Relaxed structures: amorphous Si66B19Ge15 oxide

A learned potential made each cell by melting and quenching, and DFT then relaxed it at 0 K.

A cell of the glass, with its volume free (B6Ge5O65Si23), relaxed in r2SCAN+rVV10:
99
Lattice="11.6279 0 0 0 11.6279 0 0 0 11.6279" pbc="T T T"
Si 1.069 3.499 0.221
O 2.684 3.524 0.246
B 0.17 6.163 0.237
Si 5.298 11.146 0.38
O 5.888 7.54 0.885
O 4.66 5.192 1.043
O 6.735 10.826 1.075
O 5.768 2.411 1.507
O 0.48 6.494 1.528
O 4.376 0.17 1.585
O 0.676 3.213 1.753
Si 5.548 6.28 1.834
O 10.64 1.064 2.134
O 6.907 5.567 2.382
Si 5.134 1.3 2.516
O 8.799 11.303 2.541
Si 7.232 10.928 2.61
B 9.418 0.869 2.679
Ge 0.152 2.102 2.955
Si 1.097 6.272 2.988
O 4.676 6.851 3.087
O 2.442 5.297 3.203
O 6.338 0.501 3.285
O 8.846 1.898 3.395
O 7.053 9.554 3.396
O 1.981 7.598 3.452
O 1.212 0.848 3.582
O 4.246 2.107 3.573
O 8.304 7.571 3.699
Ge 7.856 5.895 3.822
Si 3.263 6.605 3.819
O 9.204 4.815 4.042
O 11.586 5.81 4.024
B 7.563 8.605 4.229
O 11.265 3.132 4.253
Si 10.709 4.604 4.65
Si 8.15 1.922 4.836
O 7.027 3.058 4.821
O 3.482 11.306 5.038
Ge 2.03 0.714 5.097
Si 4.158 2.528 5.147
O 6.791 5.663 5.195
O 4.723 4.01 5.439
O 3.494 6.609 5.404
O 7.936 0.395 5.469
O 2.594 2.342 5.539
O 7.333 8.644 5.56
Si 6.309 4.218 5.723
O 5.053 1.489 6.042
O 9.184 2.115 6.153
O 10.767 4.648 6.259
Si 4.51 11.605 6.303
O 1.154 0.091 6.477
B 8.813 0.792 6.486
O 5.742 10.608 6.467
Si 6.349 9.135 6.733
Si 3.669 7.389 6.787
O 5.072 8.165 6.8
O 2.411 8.392 7.074
O 6.668 4.022 7.274
O 9.204 0.023 7.502
O 3.584 11.595 7.639
Si 10.485 4.314 7.816
Si 1.985 0.012 7.902
B 7.768 3.613 7.971
O 3.718 6.342 8.028
O 8.882 4.379 8.05
O 7.232 9.088 8.076
O 11.134 2.924 8.355
O 0.078 8.185 8.451
Si 1.604 8.71 8.464
O 7.712 2.389 8.579
O 11.141 5.489 8.705
O 1.561 10.304 8.693
O 1.636 1.339 8.754
Si 9.494 11.496 9.087
O 9.064 7.403 9.164
Si 0.213 1.841 9.335
Si 8.217 8.782 9.321
O 10.924 0.508 9.44
Ge 10.763 7.041 9.367
O 9.342 9.944 9.468
Si 3.613 6.856 9.561
O 2.428 7.964 9.658
B 7.909 1.896 9.829
O 8.401 0.647 9.989
O 5.02 7.497 10.021
O 3.247 5.613 10.498
O 4.954 3.564 10.627
O 7.264 8.719 10.628
O 0.473 2.417 10.82
O 5.429 0.694 10.881
O 7.534 2.612 10.94
O 11.189 7.099 11.071
Si 5.772 8.383 11.142
Ge 5.887 2.321 11.401
Si 3.895 4.486 11.44
O 0.445 4.918 11.389
O 4.864 9.734 11.36

A cell of the glass, with its volume free (B6Ge5O63Si22), relaxed in r2SCAN+rVV10:
96
Lattice="11.2985 0 0 0 11.2985 0 0 0 11.2985" pbc="T T T"
O 1.003 7.364 0.066
O 9.848 8.214 0.392
O 0.18 10.29 0.377
O 2.429 0.213 0.541
O 8.944 10.719 0.63
O 5.153 0.074 0.702
Ge 3.829 1.188 0.836
Si 0.006 4.532 0.755
B 5.858 6.536 0.825
O 8.692 2.982 0.938
Si 10.122 9.698 1.003
B 1.649 6.656 1.053
O 1.352 5.324 1.246
O 5.297 5.291 1.171
O 6.092 7.589 1.641
O 2.556 7.293 1.851
B 9.087 3.766 1.985
O 10.421 4.109 2.055
O 3.909 1.92 2.391
O 10.085 9.618 2.607
O 8.179 4.172 2.91
B 6.374 7.509 2.985
O 1.283 9.321 3.03
O 3.886 9.298 3.036
Si 2.568 8.354 3.069
O 6.71 6.312 3.524
O 1.757 3.466 3.623
Ge 3.404 2.885 3.713
O 6.295 8.637 3.765
Si 11.152 9.372 3.783
Si 7.787 5.251 4.058
O 4.297 4.343 4.184
Si 5.012 9.522 4.195
O 9.069 6.115 4.47
O 2.515 7.535 4.476
O 10.888 7.968 4.513
O 5.385 11.064 4.484
O 0.253 5.416 4.759
O 11.1 10.608 4.823
O 3.624 1.731 5.02
Si 1.162 4.117 5.001
Si 10.459 6.546 5.126
O 7.194 4.496 5.346
O 6.25 2.058 5.441
Si 5.009 1.009 5.461
O 4.367 8.964 5.585
O 0.378 2.91 5.713
Si 3.955 4.843 5.725
Si 3.335 7.741 5.868
O 2.391 4.525 5.984
O 4.211 6.398 6.06
Si 6.393 3.446 6.27
Ge 10.814 10.8 6.524
O 4.929 3.998 6.689
O 10.311 6.727 6.721
O 9.343 9.896 6.833
O 4.78 0.585 7.001
O 10.313 1.094 6.979
Si 10.826 2.616 7.032
O 9.586 3.646 7.013
O 2.305 8.033 7.109
O 1.069 10.513 7.29
O 7.144 3.269 7.691
O 6.69 10.271 7.74
Si 8.21 9.735 7.996
Ge 9.341 6.927 8.136
Ge 2.28 9.514 8.082
O 4.02 9.679 8.122
Si 5.185 10.794 8.108
Si 8.532 3.918 8.203
O 8.092 8.131 8.181
O 0.29 2.952 8.402
O 8.42 5.501 8.482
O 10.582 7.361 9.293
O 8.82 10.515 9.293
O 5.052 0.166 9.599
O 2.497 3.063 9.559
O 8.974 3.184 9.58
Si 0.984 2.546 9.779
O 1.875 9.772 9.771
O 0.829 0.943 9.947
O 4.296 4.562 9.974
B 3.633 3.38 10.206
O 7.617 1.241 10.616
Si 8.049 10.982 10.64
O 6.71 3.753 10.682
O 6.666 10.142 10.715
Si 7.992 2.792 10.81
O 6.161 6.457 10.755
Si 1.339 10.941 10.778
B 5.583 10.983 10.771
Si 5.604 4.89 10.88
Si 10.756 7.146 10.879
O 4.189 2.57 11.148
O 0.395 3.286 11.103
O 10.372 5.61 11.248

A cell of the glass, with its volume free (B8Ge5O66Si22), relaxed in r2SCAN+rVV10:
101
Lattice="11.7396 0 0 0 11.7396 0 0 0 11.7396" pbc="T T T"
O 7.13 2.832 0.051
O 6.291 0.347 0.153
Si 8.26 3.987 0.234
Si 4.679 0.284 0.32
O 0.251 8.004 0.302
O 11.201 1.294 0.48
B 0.1 4.215 0.694
O 2.683 3.297 0.797
O 10.245 9.498 1.001
B 11.152 8.48 1.265
B 10.708 1.061 1.749
O 8.254 4.617 1.702
O 4.258 0.008 1.86
O 9.616 0.241 1.854
O 11.638 4.369 1.893
Si 9.428 10.41 2.105
O 7.84 10.088 2.182
Ge 3.18 3.569 2.419
O 11.214 7.951 2.533
O 4.875 3.216 2.698
O 11.27 1.653 2.831
O 2.949 5.273 2.783
O 5.308 9.494 2.774
Si 4.25 10.712 3.107
Si 6.868 9.327 3.242
Si 8.501 4.319 3.276
O 7.403 7.8 3.369
O 2.717 10.257 3.42
O 2.251 2.617 3.534
O 9.5 3.075 3.473
O 10.127 10.114 3.538
B 10.814 2.695 3.601
O 7.068 4.003 3.938
Si 10.91 8.749 3.926
O 9.074 5.616 4.032
Si 5.521 3.666 4.135
Si 3.18 5.523 4.378
O 4.791 11.395 4.48
O 11.613 3.207 4.588
Ge 8.446 7.115 4.61
O 0.583 9.113 4.588
O 4.656 4.912 4.726
O 3.091 7.079 4.749
O 6.974 9.976 4.742
Si 1.472 3.203 4.845
Si 1.822 10.123 4.783
O 9.945 7.949 4.938
O 5.462 2.436 5.177
O 2.031 4.691 5.183
O 1.265 11.547 5.301
Si 6.012 11.045 5.494
O 6.862 0.633 5.822
O 2.738 9.426 5.928
B 6.437 1.919 5.968
O 7.445 7.018 6.029
O 1.859 2.238 6.089
Si 3.141 7.875 6.152
Si 1.162 0.86 6.531
O 4.659 7.845 6.698
O 7.011 2.679 6.944
O 5.48 10.55 6.939
O 11.381 1.253 6.974
O 2.201 7.175 7.233
O 11.415 6.775 7.549
Si 7.678 7.229 7.619
O 1.84 0.17 7.845
O 9.242 7.607 7.831
Ge 5.259 9.058 7.791
O 9.075 0.774 8.054
B 10.203 6.695 8.154
Ge 7.859 2.017 8.309
Si 1.105 6.673 8.272
O 6.795 8.417 8.277
Si 10.67 0.829 8.368
O 7.406 5.82 8.394
O 1.485 5.167 8.766
B 1.145 11.206 8.807
O 11.495 11.223 8.841
O 8.608 3.45 8.962
O 9.943 5.68 9.046
O 4.123 9.242 9.081
Si 8.475 5.019 9.314
O 6.726 1.435 9.513
O 10.875 1.843 9.639
O 1.027 7.635 9.574
O 1.841 10.521 9.742
O 3.042 3.435 10.263
Si 3.212 9.846 10.272
Ge 1.842 4.711 10.399
O 8.054 5.158 10.875
O 8.795 0.937 11.02
Si 7.224 1.372 11.071
Si 10.163 1.831 11.091
Si 1.514 7.619 11.123
O 4.096 10.87 11.124
O 0.369 4.072 11.157
O 2.729 8.673 11.285
B 3.316 2.77 11.436
O 2.14 6.126 11.393
O 4.11 1.689 11.493
O 9.695 3.282 11.66

A cell of the glass, with its volume free (B6Ge5O65Si23), relaxed in r2SCAN+rVV10:
99
Lattice="11.464 0 0 0 11.464 0 0 0 11.464" pbc="T T T"
O 11.106 0.233 0.407
O 6.44 0.485 0.413
O 1.822 10.781 0.536
B 0.985 0.393 0.624
O 4.149 1.78 0.616
O 7.164 6.204 0.57
O 10.778 7.843 0.581
O 2.689 3.957 0.806
O 9.298 4.786 0.752
Si 9.7 0.831 0.925
O 1.463 1.647 0.92
Si 1.53 5.096 0.961
Si 5.127 0.675 1.325
Si 2.825 2.436 1.31
O 4.929 7.016 1.49
O 4.309 10.759 1.491
O 9.924 2.217 1.697
B 10.349 7.529 1.673
O 2.834 8.589 1.659
Si 2.808 10.159 1.678
O 0.319 4.382 1.763
O 1.987 6.334 1.829
Si 6.385 6.542 1.927
Ge 10.157 3.893 1.968
O 8.95 11.304 1.971
Ge 3.452 7.115 2.46
O 7.234 7.67 2.74
O 9.844 7.198 2.844
O 5.426 1.221 2.853
O 3.054 2.328 2.93
O 6.312 5.277 2.966
O 2.155 10.68 3.085
O 3.712 5.594 3.489
O 10.967 10.83 3.465
Si 9.354 10.901 3.468
O 9.679 4.146 3.65
Si 8.555 7.868 3.626
Si 4.386 2.023 3.826
O 8.8 9.435 3.806
O 4.031 8.161 3.927
Si 5.096 4.99 4.002
Si 0.945 10.52 4.114
O 5.047 3.417 4.327
O 11.439 2.063 4.513
O 8.689 0.437 4.559
O 0.875 9.044 4.79
Ge 10.37 3.339 5.048
O 8.474 7.26 5.127
O 3.984 1.219 5.182
O 1.196 0.169 5.254
B 0.94 1.508 5.298
O 5.413 5.821 5.429
Ge 4.776 8.496 5.395
O 6.445 8.721 5.745
O 11.332 4.402 6.034
O 11.217 6.995 6.047
O 4.05 9.909 6.048
Si 8.803 0.93 6.103
O 9.209 2.507 6.079
O 1.734 2.233 6.153
Si 0.504 8.407 6.224
B 4.516 5.941 6.431
Si 7.812 8.107 6.362
Si 3.121 1.473 6.544
O 8.709 9.376 6.813
O 9.932 11.433 6.796
O 4.274 7.291 6.862
B 9.888 10.07 6.914
O 7.48 0.743 7.004
O 3.745 5.008 6.971
Si 10.988 5.676 6.957
O 1.851 8.124 7.042
O 11.07 9.418 7.093
O 2.841 0.143 7.446
O 9.457 5.513 7.392
O 3.994 2.394 7.543
O 7.512 7.168 7.649
Si 3.998 10.494 7.56
Si 3.072 7.833 8.003
O 5.335 11.232 8.011
O 7.136 4.593 8.175
Ge 3.71 3.888 8.322
O 0.391 5.815 8.315
Si 8.18 5.83 8.295
Si 6.638 0.629 8.379
O 3.685 9.22 8.548
O 6.407 2.139 8.908
O 2.179 4.092 9.072
O 2.739 6.712 9.098
Si 6.46 3.673 9.337
Si 1.565 5.568 9.39
O 4.934 4.213 9.501
O 7.246 11.35 9.68
O 8.589 5.97 9.862
O 7.27 3.891 10.722
B 7.431 0.442 10.929
O 1.096 5.567 10.915
O 8.672 0.963 11.158
Si 8.11 5.204 11.222

A cell of the glass, with its volume free (B6Ge5O65Si23), relaxed in r2SCAN+rVV10:
99
Lattice="11.0464 0 0 0 11.0464 0 0 0 11.0464" pbc="T T T"
O 6.988 4.1 0.042
O 8.577 1.927 0.051
Ge 1.536 2.473 0.207
O 1.638 6.593 0.306
Si 0.624 5.34 0.442
O 10.244 10.95 0.372
Si 7.182 2.577 0.536
Si 5.628 4.868 0.488
O 2.864 8.97 0.634
O 0.107 8.621 0.795
Si 9.795 9.465 0.806
O 11.02 2.308 0.932
Si 9.778 1.311 0.956
Si 1.597 8.04 1.033
O 4.62 3.862 1.283
O 2.679 2.108 1.442
O 5.993 6.014 1.565
O 0.25 4.964 1.976
O 7.253 2.721 2.165
Si 3.917 2.757 2.24
O 3.921 6.911 2.209
O 9.098 9.473 2.242
O 6.712 10.966 2.355
O 9.262 1.121 2.487
O 4.936 1.55 2.585
B 5.154 6.431 2.552
O 1.738 7.724 2.623
B 5.436 0.305 2.782
B 2.76 6.895 2.96
Si 7.712 9.802 2.972
O 6.899 8.411 3.059
Si 8.398 2.29 3.231
O 9.468 3.471 3.425
Si 10.611 4.614 3.401
O 4.684 10.425 3.444
O 3.349 3.486 3.574
O 5.544 6.409 3.869
O 9.804 5.911 3.964
O 2.625 6.006 3.957
O 0.816 4.13 4.327
Si 2.4 4.492 4.433
Si 6.437 7.642 4.413
O 8.165 10.183 4.472
O 7.705 1.702 4.593
O 2.931 9.176 4.883
Si 4.401 9.867 4.922
O 7.694 7.078 5.24
O 5.524 8.708 5.25
Si 9.033 6.162 5.371
Si 8.136 0.381 5.475
O 1.159 7.746 5.59
B 2.401 8.28 5.772
O 4.447 0.074 5.949
O 2.858 4.554 5.978
O 8.619 4.708 5.997
O 9.568 0.771 6.105
B 11.023 7.95 6.216
O 10.061 6.986 6.293
O 3.356 2.347 6.527
O 7.163 10.908 6.68
B 3.411 3.673 6.845
O 3.154 7.87 6.826
O 10.801 9.174 6.802
Si 3.829 0.947 7.171
Ge 8.382 4.135 7.637
O 2.559 0.133 7.747
Si 9.74 1.141 7.679
O 5.337 6.699 7.711
O 5.233 9.384 7.784
Si 4.367 7.998 7.861
O 0.247 1.397 8.033
O 8.841 2.47 7.952
O 3.964 4.108 8.015
Si 6.738 10.015 7.962
O 6.7 4.199 8.073
O 4.803 1.305 8.425
Ge 5.283 5.129 8.487
O 9.437 5.2 8.499
O 7.573 8.716 8.484
Ge 10.381 9.379 8.478
O 9.316 10.815 8.5
Si 1.362 0.467 8.779
O 10.207 7.749 9.102
O 0.765 10.071 9.241
O 3.632 8.062 9.302
O 6.737 10.955 9.282
Si 9.455 6.377 9.594
Si 5.442 0.711 9.799
O 1.938 1.36 9.995
O 7.915 6.716 10.04
Si 7.418 8.265 10.073
O 4.972 5.433 10.175
O 4.39 10.751 10.51
Ge 4.243 9.018 10.614
O 1.445 4.137 10.752
O 10.262 5.75 10.83
O 5.951 8.463 10.754
O 5.938 1.768 10.909
O 8.597 9.049 10.857
